Relaxed structures: Fm-3m Au(111) on R-3m RbLuS2(0001)

7 cells of Au(111) on 4 of RbLuS2(0001), with [12-3] along [1-210]; the film is strained by +2.7% and +2.7% in the plane and −3.5% along its normal. The learned potential PET-MAD placed the film on the substrate, for up to three pairs of terminations. DFT then relaxed up to 6 Å on each side of the interface, with the rest of the substrate held and the rest of the film rigid, and the same atoms of each slab alone.

The interface (Au35Lu12Rb12S24), relaxed in r2SCAN+rVV10:
83
Lattice="-7.8972 0 0 3.9486 -6.8392 0 0 0 48" pbc="T T F"
Rb -1.996 -3.432 6.681
Rb -3.97 -0.012 6.681
S -3.958 -4.562 8.759
S -0.002 -4.559 8.75
S -5.932 -1.142 8.759
S -1.976 -1.139 8.75
Lu -1.998 -5.71 10.213
Lu 1.981 -5.695 10.193
Lu -3.973 -2.29 10.213
Lu 0.007 -2.275 10.193
S 0.003 -6.835 11.66
S -1.971 -3.415 11.66
S 1.962 -3.424 11.661
S -0.012 -0.004 11.661
Rb -3.949 -4.559 13.979
Rb 0 -4.559 13.979
Rb -5.923 -1.14 13.979
Rb -1.974 -1.14 13.979
S -1.974 -5.699 16.337
S 1.974 -5.699 16.337
S -3.949 -2.28 16.337
S 0 -2.28 16.337
Lu -1.974 -3.42 17.779
Lu 1.974 -3.42 17.779
Lu -3.949 0 17.779
Lu 0 0 17.779
S -3.949 -4.559 19.221
S 0 -4.559 19.221
S -5.923 -1.14 19.221
S -1.974 -1.14 19.221
Rb -1.974 -5.699 21.579
Rb 1.974 -5.699 21.579
Rb -3.949 -2.28 21.579
Rb 0 -2.28 21.579
S -3.937 -6.833 23.909
S -5.912 -3.413 23.909
S -1.977 -3.424 23.91
S -3.953 -0.004 23.912
Lu -3.963 -4.564 25.387
Lu 0.013 -4.549 25.362
Lu -5.94 -1.145 25.39
Lu -1.961 -1.129 25.36
S -1.973 -5.692 26.774
S 1.97 -5.697 26.762
S -3.95 -2.272 26.77
S -0.01 -2.279 26.768
Rb 0.025 -6.826 28.983
Rb -1.992 -3.411 28.989
Au 1.731 -5.495 32.135
Au -5.585 -2.531 32.118
Au -2.778 -1.572 32.147
Au 0.023 -0.607 32.117
Au -1.142 -6.423 32.178
Au -3.372 -4.495 32.155
Au -0.48 -3.543 32.161
Au 0.591 -2.237 34.448
Au -2.826 -6.154 34.46
Au 0.026 -5.187 34.463
Au -5.071 -4.189 34.451
Au -2.23 -3.231 34.453
Au -4.493 -1.273 34.451
Au -1.671 -0.298 34.451
Au 0.549 -6.822 36.732
Au 3.37 -5.845 36.732
Au -1.707 -4.867 36.732
Au 1.113 -3.89 36.732
Au -3.963 -2.913 36.732
Au -1.143 -1.937 36.732
Au -6.22 -0.96 36.732
Au -1.143 -6.497 39.016
Au 1.678 -5.52 39.016
Au -3.399 -4.543 39.016
Au -0.578 -3.566 39.016
Au -5.655 -2.589 39.016
Au -2.835 -1.612 39.016
Au -0.014 -0.635 39.016
Au -2.833 -6.168 41.347
Au -0.013 -5.191 41.347
Au -5.089 -4.214 41.347
Au -2.269 -3.237 41.347
Au 0.551 -2.26 41.347
Au -4.525 -1.282 41.347
Au -1.705 -0.305 41.347

The strained slab of Fm-3m Au(111) alone (Au35), relaxed in r2SCAN+rVV10:
35
Lattice="-7.8972 0 0 3.9486 -6.8392 0 0 0 22.4" pbc="T T F"
Au -1.098 -6.469 6.587
Au 1.723 -5.492 6.587
Au -3.354 -4.515 6.587
Au -0.534 -3.538 6.587
Au -5.61 -2.561 6.587
Au -2.79 -1.584 6.587
Au 0.03 -0.607 6.587
Au -2.792 -6.141 8.913
Au 0.029 -5.164 8.913
Au -5.048 -4.187 8.913
Au -2.228 -3.21 8.913
Au 0.593 -2.233 8.913
Au -4.484 -1.256 8.913
Au -1.663 -0.279 8.913
Au 0.592 -6.79 11.198
Au -4.485 -5.812 11.198
Au -1.664 -4.835 11.198
Au 1.156 -3.858 11.198
Au -3.92 -2.881 11.198
Au -1.1 -1.904 11.198
Au -6.177 -0.927 11.198
Au -1.1 -6.465 13.481
Au 1.721 -5.488 13.481
Au -3.356 -4.511 13.481
Au -0.536 -3.534 13.481
Au -5.612 -2.557 13.481
Au -2.792 -1.58 13.481
Au 0.028 -0.603 13.481
Au -2.79 -6.135 15.813
Au 0.03 -5.158 15.813
Au -5.047 -4.181 15.813
Au -2.226 -3.204 15.813
Au 0.594 -2.227 15.813
Au -4.483 -1.25 15.813
Au -1.662 -0.273 15.813
